Relaxed structures from a DFT study of these cases:
- methoxo(methyl)bis(methylcyclopentadienyl)hafnium adsorbed on a full inhibitor layer of aniline (bound by aniline → C6H6N* + ½ H2; 1.9 per nm²) on bare Ru(0001)
- the reaction Hf(MeCp)2Me(OMe) → C14H19HfO* + H* (by C-H scission; Hf(MeCp)2Me(OMe) = methoxo(methyl)bis(methylcyclopentadienyl)hafnium) at a full inhibitor layer of aniline (bound by aniline → C6H6N* + ½ H2; 1.9 per nm²) on bare Ru(0001)
- the reaction [C6H6N]* + Hf(MeCp)2Me(OMe) → Me* + [C6H6N]Hf(MeCp)2(OMe)* (Hf(MeCp)2Me(OMe) = methoxo(methyl)bis(methylcyclopentadienyl)hafnium) at a full inhibitor layer of aniline (bound by aniline → C6H6N* + ½ H2; 1.9 per nm²) on bare Ru(0001)
- methoxo(methyl)bis(methylcyclopentadienyl)hafnium adsorbed on a full inhibitor layer of aniline (bound by aniline → C6H6N* + ½ H2; 1.9 per nm²), less one molecule per cell, on bare Ru(0001)
- the reaction Hf(MeCp)2Me(OMe) → C14H19HfO* + H* (by C-H scission; Hf(MeCp)2Me(OMe) = methoxo(methyl)bis(methylcyclopentadienyl)hafnium) at a full inhibitor layer of aniline (bound by aniline → C6H6N* + ½ H2; 1.9 per nm²), less one molecule per cell, on bare Ru(0001)

They can include metastable forms and reference structures, such as a clean host or a free molecule. Learned potentials proposed many of the starting structures, and made any amorphous part.

A slab (C32H38HfN3ORu100), relaxed in r2SCAN+rVV10 with the first 50 atoms held:
175
Lattice="13.485 0 0 -6.7425 11.6784 0 0 0 27.5" pbc="T T F"
Ru 0 1.557 6
Ru 2.697 1.557 6
Ru 5.394 1.557 6
Ru 8.091 1.557 6
Ru 10.788 1.557 6
Ru -1.349 3.893 6
Ru 1.348 3.893 6
Ru 4.045 3.893 6
Ru 6.742 3.893 6
Ru 9.439 3.893 6
Ru -2.697 6.229 6
Ru 0 6.229 6
Ru 2.697 6.229 6
Ru 5.394 6.229 6
Ru 8.091 6.229 6
Ru -4.046 8.564 6
Ru -1.349 8.564 6
Ru 1.348 8.564 6
Ru 4.045 8.564 6
Ru 6.742 8.564 6
Ru -5.394 10.9 6
Ru -2.697 10.9 6
Ru 0 10.9 6
Ru 2.697 10.9 6
Ru 5.394 10.9 6
Ru 1.348 0.779 8.126
Ru 4.045 0.779 8.126
Ru 6.742 0.779 8.126
Ru 9.439 0.779 8.126
Ru 12.136 0.779 8.126
Ru 0 3.114 8.126
Ru 2.697 3.114 8.126
Ru 5.394 3.114 8.126
Ru 8.091 3.114 8.126
Ru 10.788 3.114 8.126
Ru -1.349 5.45 8.126
Ru 1.348 5.45 8.126
Ru 4.045 5.45 8.126
Ru 6.742 5.45 8.126
Ru 9.439 5.45 8.126
Ru -2.697 7.786 8.126
Ru 0 7.786 8.126
Ru 2.697 7.786 8.126
Ru 5.394 7.786 8.126
Ru 8.091 7.786 8.126
Ru -4.046 10.121 8.126
Ru -1.349 10.121 8.126
Ru 1.348 10.121 8.126
Ru 4.045 10.121 8.126
Ru 6.742 10.121 8.126
Ru 2.688 1.563 10.235
Ru 10.796 1.553 10.248
Ru -1.35 3.894 10.227
Ru 6.745 3.881 10.243
Ru 9.441 3.9 10.248
Ru 5.397 6.229 10.225
Ru -1.344 8.558 10.241
Ru 6.746 8.561 10.248
Ru -2.691 10.898 10.225
Ru 5.4 1.547 10.255
Ru 8.1 1.55 10.251
Ru -0.007 1.552 10.257
Ru 1.345 3.903 10.25
Ru 4.053 3.896 10.251
Ru -2.704 6.232 10.263
Ru 0.003 6.219 10.269
Ru 2.698 6.236 10.266
Ru 8.086 6.232 10.273
Ru -4.042 8.563 10.263
Ru 1.35 8.566 10.258
Ru 4.041 8.567 10.26
Ru -5.39 10.902 10.256
Ru -0.002 10.904 10.268
Ru 2.697 10.908 10.262
Ru 5.399 10.898 10.258
Ru 12.162 0.744 12.294
Ru 1.341 0.772 12.297
Ru 4.022 0.835 12.299
Ru 9.427 0.771 12.284
Ru 0.037 3.084 12.322
Ru 2.702 3.123 12.266
Ru 5.409 3.112 12.291
Ru 8.121 3.085 12.267
Ru 10.774 3.101 12.345
Ru 4.051 5.441 12.326
Ru 6.786 5.387 12.339
Ru -1.358 5.493 12.34
Ru 9.453 5.455 12.293
Ru -2.674 7.787 12.29
Ru 0.034 7.811 12.285
Ru 2.656 7.831 12.305
Ru 5.405 7.803 12.303
Ru -4.049 10.128 12.315
Ru 1.384 10.105 12.296
Ru 4.041 10.152 12.334
Ru 6.736 10.152 12.28
Ru 6.766 0.81 12.36
Ru 1.368 5.469 12.36
Ru 8.111 7.782 12.354
Ru -1.315 10.092 12.363
C 2.857 0.017 14.38
C 5.348 0.151 14.433
C 4.059 0.809 14.43
C -1.165 2.545 14.422
C 5.608 4.691 14.418
C 4.321 6.785 14.42
C 6.817 6.869 14.433
C 5.539 7.556 14.419
N 6.465 0.938 14.471
C 11.047 3.204 14.495
C 0.069 3.275 14.456
C -2.456 4.636 14.46
C 0.036 4.725 14.45
C -1.244 5.404 14.494
N 1.222 5.389 14.502
C 4.336 5.359 14.479
C 6.84 5.425 14.49
N 7.949 7.634 14.494
C -2.565 9.627 14.463
C -3.848 10.267 14.465
C -1.342 10.375 14.506
H 1.915 0.511 14.639
H 3.984 9.907 14.553
H 12.357 1.491 14.689
H 5.653 3.629 14.678
H 10.105 5.137 14.748
H 1.052 6.363 14.746
H 3.41 7.295 14.733
H 7.25 0.411 14.841
H 4.019 1.811 14.844
H 8.741 7.047 14.757
H -2.53 8.577 14.757
H -4.705 9.712 14.825
H 4.215 11.657 14.818
H 10.197 2.671 14.908
H 0.959 2.816 14.876
H 3.458 4.844 14.852
H 7.727 4.932 14.878
H -1.263 6.412 14.897
H 5.53 8.526 14.897
H -0.455 9.924 14.937
H 5.63 10.58 14.89
H 1.882 10.625 15.046
C 4.564 10.666 15.128
H 1.319 8.181 15.494
C 1.851 10.707 16.129
H 7.247 9.208 16.424
H -0.198 0.483 16.48
H 9.025 1.19 16.493
C 1.278 8.242 16.587
C 8.823 0.205 16.891
H 0.267 7.967 16.902
H 5.638 6.939 17.025
H 1.973 7.508 16.999
C 1.609 9.633 17.007
Hf 4.037 10.358 17.328
C 12.882 0.083 17.398
O 4.296 8.45 17.38
C 7.488 9.54 17.438
H -4.997 9.982 17.396
H 4.136 6.453 17.833
C 4.888 7.248 17.762
H 11.467 1.676 18.045
C 6.5 10.518 17.978
H 7.541 8.651 18.068
C 11.925 0.715 18.226
C 1.994 11.531 18.25
C 1.742 10.136 18.328
H 5.383 7.343 18.737
H 8.857 0.522 19.087
H 1.628 9.562 19.237
C 5.75 10.388 19.169
C 4.935 11.535 19.325
H 5.781 9.537 19.835
H 11.008 0.047 20.149

A slab (C32H38HfN3ORu100), relaxed in r2SCAN+rVV10 with the first 50 atoms held:
175
Lattice="13.485 0 0 -6.7425 11.6784 0 0 0 27.5" pbc="T T F"
Ru 0 1.557 6
Ru 2.697 1.557 6
Ru 5.394 1.557 6
Ru 8.091 1.557 6
Ru 10.788 1.557 6
Ru -1.349 3.893 6
Ru 1.348 3.893 6
Ru 4.045 3.893 6
Ru 6.742 3.893 6
Ru 9.439 3.893 6
Ru -2.697 6.229 6
Ru 0 6.229 6
Ru 2.697 6.229 6
Ru 5.394 6.229 6
Ru 8.091 6.229 6
Ru -4.046 8.564 6
Ru -1.349 8.564 6
Ru 1.348 8.564 6
Ru 4.045 8.564 6
Ru 6.742 8.564 6
Ru -5.394 10.9 6
Ru -2.697 10.9 6
Ru 0 10.9 6
Ru 2.697 10.9 6
Ru 5.394 10.9 6
Ru 1.348 0.779 8.126
Ru 4.045 0.779 8.126
Ru 6.742 0.779 8.126
Ru 9.439 0.779 8.126
Ru 12.136 0.779 8.126
Ru 0 3.114 8.126
Ru 2.697 3.114 8.126
Ru 5.394 3.114 8.126
Ru 8.091 3.114 8.126
Ru 10.788 3.114 8.126
Ru -1.349 5.45 8.126
Ru 1.348 5.45 8.126
Ru 4.045 5.45 8.126
Ru 6.742 5.45 8.126
Ru 9.439 5.45 8.126
Ru -2.697 7.786 8.126
Ru 0 7.786 8.126
Ru 2.697 7.786 8.126
Ru 5.394 7.786 8.126
Ru 8.091 7.786 8.126
Ru -4.046 10.121 8.126
Ru -1.349 10.121 8.126
Ru 1.348 10.121 8.126
Ru 4.045 10.121 8.126
Ru 6.742 10.121 8.126
Ru 2.7 1.56 10.249
Ru -1.351 3.893 10.228
Ru 4.051 3.888 10.244
Ru 6.743 3.881 10.248
Ru 9.438 3.899 10.235
Ru 5.395 6.228 10.22
Ru -1.345 8.561 10.241
Ru 4.04 8.569 10.246
Ru 6.749 8.561 10.243
Ru -2.689 10.909 10.231
Ru 2.702 10.904 10.236
Ru 5.396 1.547 10.268
Ru -0.002 1.553 10.251
Ru 8.098 1.558 10.261
Ru 10.792 1.557 10.258
Ru 1.35 3.897 10.25
Ru -2.702 6.233 10.259
Ru 0.003 6.218 10.271
Ru 2.696 6.232 10.261
Ru 8.086 6.23 10.269
Ru -4.043 8.56 10.26
Ru 1.346 8.565 10.254
Ru -5.388 10.902 10.251
Ru 0.003 10.905 10.262
Ru 5.402 10.899 10.254
Ru 12.19 0.739 12.299
Ru 1.351 0.767 12.305
Ru 6.767 0.833 12.31
Ru 9.425 0.76 12.332
Ru 0.037 3.079 12.325
Ru 2.713 3.119 12.275
Ru 5.422 3.097 12.304
Ru 8.101 3.08 12.278
Ru 10.767 3.11 12.346
Ru 4.048 5.437 12.313
Ru 6.773 5.403 12.312
Ru -1.357 5.489 12.327
Ru 9.448 5.451 12.29
Ru -2.684 7.782 12.292
Ru 0.028 7.815 12.281
Ru 2.669 7.803 12.291
Ru 5.391 7.824 12.311
Ru 8.106 7.778 12.349
Ru -4.056 10.108 12.314
Ru -1.312 10.116 12.333
Ru 1.389 10.111 12.34
Ru 4.04 10.155 12.326
Ru 6.716 10.154 12.277
Ru 4.049 0.825 12.371
Ru 1.365 5.467 12.36
C 2.734 10.88 14.043
C 2.715 0.031 14.329
C -2.86 9.548 14.345
H 9.469 0.263 14.395
C -1.127 2.506 14.418
C 5.492 4.824 14.396
C 6.755 5.509 14.444
C 4.304 6.98 14.408
C 6.791 6.955 14.431
C 5.547 7.699 14.446
C -4.088 10.277 14.437
C 11.067 3.132 14.491
C 0.083 3.275 14.458
C -2.479 4.56 14.453
C 0.009 4.724 14.45
C -1.289 5.368 14.48
N 1.178 5.421 14.512
C 4.259 5.548 14.459
N 7.964 7.646 14.496
C -1.573 10.219 14.476
H 1.847 10.37 14.486
H 3.631 10.405 14.496
H 1.794 0.579 14.569
C 3.964 0.723 14.558
H -2.891 8.488 14.617
H 12.42 1.45 14.689
H 5.479 3.767 14.677
H 0.978 6.398 14.734
H 8.717 6.997 14.728
H 3.395 7.52 14.684
H 7.623 4.999 14.847
H 10.068 5.03 14.752
H 3.351 5.078 14.816
H -4.978 9.772 14.793
C -1.587 11.637 14.76
H 10.242 2.58 14.922
H 0.99 2.841 14.868
H -1.341 6.371 14.894
H 5.583 8.7 14.865
H -0.77 9.654 14.946
H 3.947 1.728 14.965
H 7.072 0.019 15.205
N 6.226 0.564 15.358
H 7.962 3.048 15.457
H 8.986 0.728 16.304
C 8.026 2.741 16.494
H 2.953 3.566 16.45
C 8.554 1.492 16.933
H 6.229 4.982 16.932
H 2.506 1.302 17.011
O 4.794 2.83 16.994
H -2.096 10.22 16.959
H -4.542 11.256 17.145
Hf 6.07 1.422 17.337
C 3.677 3.618 17.273
H 3.964 4.669 17.389
H 7.777 5.581 17.513
C 7.574 3.455 17.628
C 2.553 0.451 17.693
C 6.999 4.831 17.686
C -1.912 10.902 17.776
C 3.93 0.212 18.222
H 3.176 3.288 18.192
C 8.406 1.419 18.325
H 1.857 0.647 18.511
H 0.112 10.291 18.494
C -0.743 10.946 18.579
H 6.564 5.023 18.668
C 7.764 2.611 18.751
H 8.699 0.592 18.953
C 4.556 0.885 19.306
C 5.811 0.283 19.546
H 7.511 2.873 19.769
H 4.127 1.701 19.871
H 6.505 0.556 20.325

A slab (C32H38HfN3ORu100), relaxed in r2SCAN+rVV10 with the first 50 atoms held:
175
Lattice="13.485 0 0 -6.7425 11.6784 0 0 0 27.5" pbc="T T F"
Ru 0 1.557 6
Ru 2.697 1.557 6
Ru 5.394 1.557 6
Ru 8.091 1.557 6
Ru 10.788 1.557 6
Ru -1.349 3.893 6
Ru 1.348 3.893 6
Ru 4.045 3.893 6
Ru 6.742 3.893 6
Ru 9.439 3.893 6
Ru -2.697 6.229 6
Ru 0 6.229 6
Ru 2.697 6.229 6
Ru 5.394 6.229 6
Ru 8.091 6.229 6
Ru -4.046 8.564 6
Ru -1.349 8.564 6
Ru 1.348 8.564 6
Ru 4.045 8.564 6
Ru 6.742 8.564 6
Ru -5.394 10.9 6
Ru -2.697 10.9 6
Ru 0 10.9 6
Ru 2.697 10.9 6
Ru 5.394 10.9 6
Ru 1.348 0.779 8.126
Ru 4.045 0.779 8.126
Ru 6.742 0.779 8.126
Ru 9.439 0.779 8.126
Ru 12.136 0.779 8.126
Ru 0 3.114 8.126
Ru 2.697 3.114 8.126
Ru 5.394 3.114 8.126
Ru 8.091 3.114 8.126
Ru 10.788 3.114 8.126
Ru -1.349 5.45 8.126
Ru 1.348 5.45 8.126
Ru 4.045 5.45 8.126
Ru 6.742 5.45 8.126
Ru 9.439 5.45 8.126
Ru -2.697 7.786 8.126
Ru 0 7.786 8.126
Ru 2.697 7.786 8.126
Ru 5.394 7.786 8.126
Ru 8.091 7.786 8.126
Ru -4.046 10.121 8.126
Ru -1.349 10.121 8.126
Ru 1.348 10.121 8.126
Ru 4.045 10.121 8.126
Ru 6.742 10.121 8.126
Ru 2.697 1.559 10.243
Ru -1.351 3.893 10.229
Ru 1.35 3.898 10.247
Ru 4.052 3.888 10.245
Ru 6.742 3.881 10.247
Ru 9.435 3.898 10.234
Ru 5.395 6.228 10.22
Ru -1.345 8.559 10.238
Ru 4.041 8.569 10.246
Ru 6.749 8.561 10.244
Ru -5.388 10.901 10.25
Ru -2.692 10.908 10.225
Ru 2.702 10.906 10.235
Ru 5.398 1.546 10.275
Ru -0.003 1.554 10.251
Ru 8.095 1.558 10.272
Ru 10.79 1.558 10.259
Ru -2.702 6.231 10.258
Ru 0.003 6.217 10.268
Ru 2.697 6.232 10.259
Ru 8.084 6.23 10.27
Ru -4.044 8.56 10.261
Ru 1.346 8.566 10.252
Ru 0.009 10.91 10.265
Ru 5.404 10.899 10.254
Ru 12.191 0.743 12.297
Ru 1.353 0.764 12.301
Ru 4.039 0.822 12.348
Ru 9.433 0.758 12.332
Ru 0.038 3.074 12.335
Ru 2.711 3.119 12.271
Ru 5.416 3.107 12.301
Ru 8.107 3.091 12.278
Ru 4.047 5.437 12.311
Ru 6.771 5.404 12.318
Ru 9.446 5.446 12.288
Ru -1.355 5.485 12.32
Ru -2.686 7.78 12.291
Ru 0.026 7.813 12.277
Ru 2.672 7.804 12.289
Ru 5.388 7.825 12.311
Ru 8.103 7.779 12.349
Ru -4.054 10.104 12.327
Ru -1.32 10.107 12.3
Ru 1.397 10.104 12.339
Ru 4.044 10.158 12.324
Ru 6.721 10.154 12.278
Ru 6.763 0.836 12.357
Ru 10.77 3.114 12.352
Ru 1.365 5.474 12.358
C 2.746 10.87 14.049
C 2.741 0.059 14.379
H 9.457 0.239 14.432
C -1.026 2.494 14.419
C 5.49 4.837 14.407
C 4.303 6.992 14.405
C 6.79 6.966 14.435
C 5.546 7.71 14.445
C -2.908 9.537 14.354
C -1.597 10.165 14.425
C 4.02 0.714 14.509
C 11.144 3.079 14.488
C 0.152 3.305 14.465
C -2.455 4.5 14.467
C 0.026 4.75 14.451
C -1.293 5.35 14.475
N 1.172 5.482 14.509
C 6.753 5.52 14.458
C 4.256 5.56 14.458
N 7.963 7.655 14.494
C -4.105 10.309 14.468
H 1.885 10.316 14.49
H 3.659 10.402 14.48
H 1.851 0.639 14.641
H -2.966 8.483 14.638
C -1.531 11.596 14.592
H 12.552 1.442 14.693
H 5.476 3.776 14.674
H 0.944 6.457 14.711
H 8.716 7.006 14.729
H 3.394 7.531 14.679
H 10.08 4.934 14.777
H 7.629 5.006 14.837
H 3.345 5.095 14.815
H -5.011 9.832 14.817
H 4.059 1.715 14.918
H 10.345 2.494 14.917
H 1.08 2.908 14.864
H -1.379 6.351 14.89
H 5.583 8.713 14.858
H -0.793 9.584 14.863
H 0.422 11.583 14.856
N 6.379 0.538 15.007
H 8.12 2.704 15.051
C 8.13 2.646 16.137
H 3.232 3.404 16.386
H 9.434 0.87 16.533
H 6.766 4.291 16.748
H 0.048 9.707 16.777
C 8.795 1.656 16.909
H -2.532 10.497 16.909
C 7.41 3.469 17.023
Hf 6.365 1.191 17.115
O 4.781 2.282 17.113
C 3.956 3.397 17.211
H 4.527 4.332 17.156
C -0.384 10.355 17.524
C -1.743 10.768 17.597
H 3.393 3.382 18.151
C 8.491 1.9 18.269
C 7.612 3.005 18.349
H 2.922 0.77 18.368
C 0.305 10.935 18.599
C -1.899 11.587 18.735
H 1.353 10.806 18.817
H 8.856 1.337 19.114
C 3.568 0.515 19.208
C 6.121 0.05 19.332
H 5.982 3.822 19.492
C 7.051 3.62 19.59
H 3.748 1.421 19.789
H 7.542 4.573 19.802
H -3.716 11.491 19.848
H 6.335 0.622 20.224
H 7.198 2.973 20.455

A slab (C26H32HfN2ORu100), relaxed in r2SCAN+rVV10 with the first 50 atoms held:
162
Lattice="13.485 0 0 -6.7425 11.6784 0 0 0 27.5" pbc="T T F"
Ru 0 1.557 6
Ru 2.697 1.557 6
Ru 5.394 1.557 6
Ru 8.091 1.557 6
Ru 10.788 1.557 6
Ru -1.349 3.893 6
Ru 1.348 3.893 6
Ru 4.045 3.893 6
Ru 6.742 3.893 6
Ru 9.439 3.893 6
Ru -2.697 6.229 6
Ru 0 6.229 6
Ru 2.697 6.229 6
Ru 5.394 6.229 6
Ru 8.091 6.229 6
Ru -4.046 8.564 6
Ru -1.349 8.564 6
Ru 1.348 8.564 6
Ru 4.045 8.564 6
Ru 6.742 8.564 6
Ru -5.394 10.9 6
Ru -2.697 10.9 6
Ru 0 10.9 6
Ru 2.697 10.9 6
Ru 5.394 10.9 6
Ru 1.348 0.779 8.126
Ru 4.045 0.779 8.126
Ru 6.742 0.779 8.126
Ru 9.439 0.779 8.126
Ru 12.136 0.779 8.126
Ru 0 3.114 8.126
Ru 2.697 3.114 8.126
Ru 5.394 3.114 8.126
Ru 8.091 3.114 8.126
Ru 10.788 3.114 8.126
Ru -1.349 5.45 8.126
Ru 1.348 5.45 8.126
Ru 4.045 5.45 8.126
Ru 6.742 5.45 8.126
Ru 9.439 5.45 8.126
Ru -2.697 7.786 8.126
Ru 0 7.786 8.126
Ru 2.697 7.786 8.126
Ru 5.394 7.786 8.126
Ru 8.091 7.786 8.126
Ru -4.046 10.121 8.126
Ru -1.349 10.121 8.126
Ru 1.348 10.121 8.126
Ru 4.045 10.121 8.126
Ru 6.742 10.121 8.126
Ru 2.689 1.559 10.244
Ru 10.797 1.558 10.25
Ru -1.346 3.894 10.243
Ru 1.355 3.898 10.25
Ru 4.048 3.887 10.246
Ru 5.388 6.227 10.224
Ru -1.348 8.556 10.249
Ru 4.04 8.565 10.246
Ru -5.397 10.901 10.244
Ru -2.695 10.9 10.228
Ru 5.394 1.548 10.264
Ru -0.003 1.56 10.256
Ru 8.097 1.55 10.261
Ru 6.743 3.882 10.251
Ru 9.44 3.895 10.255
Ru -2.698 6.227 10.257
Ru 0.005 6.222 10.256
Ru 2.698 6.23 10.254
Ru 8.085 6.234 10.268
Ru -4.043 8.562 10.264
Ru 1.349 8.566 10.252
Ru 6.746 8.559 10.254
Ru -0.005 10.902 10.262
Ru 2.698 10.91 10.257
Ru 5.395 10.899 10.251
Ru 12.143 0.743 12.343
Ru 1.352 0.793 12.287
Ru 4.027 0.825 12.33
Ru 9.437 0.755 12.296
Ru 0.045 3.13 12.315
Ru 2.66 3.13 12.281
Ru 5.401 3.112 12.293
Ru 8.106 3.109 12.275
Ru 10.768 3.128 12.341
Ru 1.323 5.444 12.298
Ru 4.027 5.43 12.343
Ru 6.77 5.411 12.326
Ru 9.475 5.45 12.285
Ru -1.336 5.492 12.297
Ru -2.667 7.727 12.307
Ru 0.036 7.742 12.295
Ru 2.655 7.819 12.311
Ru 5.382 7.824 12.327
Ru -4.054 10.129 12.323
Ru -1.316 10.076 12.336
Ru 1.39 10.095 12.287
Ru 4.03 10.13 12.281
Ru 6.735 10.133 12.281
Ru 6.773 0.795 12.36
Ru 8.112 7.787 12.362
C -1.265 2.318 14.239
H -0.3 2.876 14.301
C 2.986 0.022 14.433
C 4.297 7.031 14.434
C 6.789 6.964 14.45
C -2.552 9.563 14.439
C 5.481 0.02 14.453
C 4.223 0.746 14.465
N 6.638 0.737 14.507
C 5.449 4.858 14.45
C 6.727 5.516 14.482
C 4.225 5.599 14.495
C 5.552 7.724 14.462
N 7.964 7.651 14.503
C -1.293 10.246 14.488
C -3.8 10.269 14.474
C 12.141 0.9 14.606
C 10.934 2.92 14.619
H 7.415 0.118 14.744
H 2.08 0.566 14.709
H 5.427 3.802 14.726
H 10.761 3.982 14.749
H 8.723 7.011 14.74
H 3.4 7.59 14.705
H -2.562 8.503 14.7
H 13.003 0.276 14.799
H 4.243 1.748 14.88
H 7.583 4.978 14.879
H 3.331 5.137 14.895
H 5.603 8.727 14.872
H -0.42 9.727 14.874
H -4.675 9.75 14.852
H 3.519 10.315 14.876
C 10.838 0.665 15.187
C 10.119 1.863 15.164
H -0.081 4.818 15.271
H 1.98 3.027 15.368
H 9.102 1.986 15.513
C 3.641 11.028 15.709
H 2.678 11.111 16.215
C -0.197 4.48 16.296
H 4.368 10.609 16.409
C 1.985 3.066 16.465
H 7.003 10.707 16.491
H 2.169 2.059 16.845
Hf 12.07 2.304 16.785
H 2.836 3.685 16.766
H -2.112 5.433 16.911
C 0.704 3.631 16.992
C -1.263 4.813 17.16
O 12.974 0.723 17.38
C -6.446 11.271 17.435
H -5.4 11.54 17.625
H 9.753 1.236 17.971
H 9.607 2.993 18.073
C 10.312 2.158 18.161
H 6.705 10.606 18.237
C 0.187 3.465 18.304
C -1.022 4.188 18.406
H 0.627 2.85 19.075
H 10.643 2.127 19.204
H -1.656 4.245 19.276

A slab (C26H32HfN2ORu100), relaxed in r2SCAN+rVV10 with the first 50 atoms held:
162
Lattice="13.485 0 0 -6.7425 11.6784 0 0 0 27.5" pbc="T T F"
Ru 0 1.557 6
Ru 2.697 1.557 6
Ru 5.394 1.557 6
Ru 8.091 1.557 6
Ru 10.788 1.557 6
Ru -1.349 3.893 6
Ru 1.348 3.893 6
Ru 4.045 3.893 6
Ru 6.742 3.893 6
Ru 9.439 3.893 6
Ru -2.697 6.229 6
Ru 0 6.229 6
Ru 2.697 6.229 6
Ru 5.394 6.229 6
Ru 8.091 6.229 6
Ru -4.046 8.564 6
Ru -1.349 8.564 6
Ru 1.348 8.564 6
Ru 4.045 8.564 6
Ru 6.742 8.564 6
Ru -5.394 10.9 6
Ru -2.697 10.9 6
Ru 0 10.9 6
Ru 2.697 10.9 6
Ru 5.394 10.9 6
Ru 1.348 0.779 8.126
Ru 4.045 0.779 8.126
Ru 6.742 0.779 8.126
Ru 9.439 0.779 8.126
Ru 12.136 0.779 8.126
Ru 0 3.114 8.126
Ru 2.697 3.114 8.126
Ru 5.394 3.114 8.126
Ru 8.091 3.114 8.126
Ru 10.788 3.114 8.126
Ru -1.349 5.45 8.126
Ru 1.348 5.45 8.126
Ru 4.045 5.45 8.126
Ru 6.742 5.45 8.126
Ru 9.439 5.45 8.126
Ru -2.697 7.786 8.126
Ru 0 7.786 8.126
Ru 2.697 7.786 8.126
Ru 5.394 7.786 8.126
Ru 8.091 7.786 8.126
Ru -4.046 10.121 8.126
Ru -1.349 10.121 8.126
Ru 1.348 10.121 8.126
Ru 4.045 10.121 8.126
Ru 6.742 10.121 8.126
Ru 2.691 1.561 10.247
Ru 10.789 1.552 10.239
Ru -1.335 3.898 10.237
Ru 4.051 3.892 10.247
Ru 9.444 3.894 10.247
Ru 5.39 6.229 10.225
Ru -1.349 8.558 10.249
Ru -5.393 10.903 10.244
Ru -2.697 10.9 10.226
Ru 5.396 10.903 10.248
Ru 5.396 1.549 10.265
Ru 8.102 1.543 10.269
Ru 0.002 1.564 10.253
Ru 1.354 3.9 10.251
Ru 6.744 3.882 10.257
Ru -2.694 6.232 10.253
Ru 0.006 6.229 10.259
Ru 2.7 6.236 10.252
Ru 8.086 6.236 10.266
Ru -4.042 8.562 10.265
Ru 1.351 8.567 10.256
Ru 4.041 8.561 10.254
Ru 6.747 8.558 10.255
Ru 0.002 10.906 10.263
Ru 2.695 10.914 10.254
Ru 12.155 0.749 12.32
Ru 1.345 0.8 12.301
Ru 4.027 0.829 12.32
Ru 0.063 3.149 12.299
Ru 2.653 3.135 12.28
Ru 5.403 3.113 12.296
Ru 8.101 3.116 12.269
Ru 10.784 3.145 12.314
Ru 1.317 5.444 12.3
Ru 4.027 5.435 12.339
Ru 6.774 5.409 12.325
Ru -1.333 5.495 12.301
Ru 9.48 5.456 12.279
Ru -2.667 7.727 12.309
Ru 0.037 7.755 12.297
Ru 2.652 7.817 12.309
Ru 5.391 7.819 12.323
Ru -4.059 10.127 12.322
Ru -1.321 10.086 12.33
Ru 1.375 10.085 12.285
Ru 4.04 10.112 12.275
Ru 6.741 10.138 12.277
Ru 6.756 0.793 12.357
Ru 9.474 0.771 12.445
Ru 8.112 7.788 12.361
C 11.896 2.265 14.273
C 2.91 0.042 14.403
C 5.401 0.03 14.445
C 10.532 2.83 14.434
C 5.495 4.806 14.423
C 6.796 6.938 14.445
C 4.3 6.958 14.438
C -2.636 9.575 14.436
N 6.568 0.737 14.499
C 4.151 0.763 14.454
C 11.805 0.805 14.452
H -0.672 2.827 14.467
C 4.255 5.527 14.491
C 6.76 5.488 14.474
N 7.959 7.645 14.503
C 5.545 7.676 14.457
C -3.877 10.288 14.471
C -1.372 10.255 14.478
C 10.377 0.461 14.606
C 9.614 1.681 14.573
H 2.002 0.591 14.665
H 5.493 3.747 14.696
H 8.728 7.015 14.735
H 3.395 7.498 14.722
H -2.649 8.518 14.707
H 7.322 0.099 14.753
H 10.311 3.838 14.777
H -4.756 9.776 14.847
H 3.735 9.998 14.773
H 12.59 0.215 14.91
H 4.17 1.765 14.869
H 8.605 1.785 14.949
H 3.376 5.04 14.899
H 7.624 4.966 14.876
H 5.585 8.67 14.891
H -0.51 9.737 14.888
H 2.17 10.657 15.205
C 3.242 10.849 15.263
H 1.304 3.095 15.44
H -0.783 4.87 15.421
H 3.549 10.848 16.316
C -0.936 4.444 16.408
C 1.243 3.019 16.531
Hf 11.31 2.239 16.662
H 1.419 1.978 16.816
H 2.07 3.608 16.939
H 6.603 10.841 16.937
H -2.877 5.334 17.035
C -0.065 3.525 17.053
H 8.743 1.307 17.284
H 8.649 3.068 17.254
C -2.035 4.695 17.257
O 11.931 0.585 17.399
C 9.272 2.223 17.569
C 6.097 11.289 17.804
C -0.636 3.231 18.318
H 5.58 10.492 18.345
C -1.852 3.944 18.442
H 0.121 0.035 18.464
H 9.312 2.244 18.662
H -0.222 2.551 19.049
H 10.962 3.916 19.286
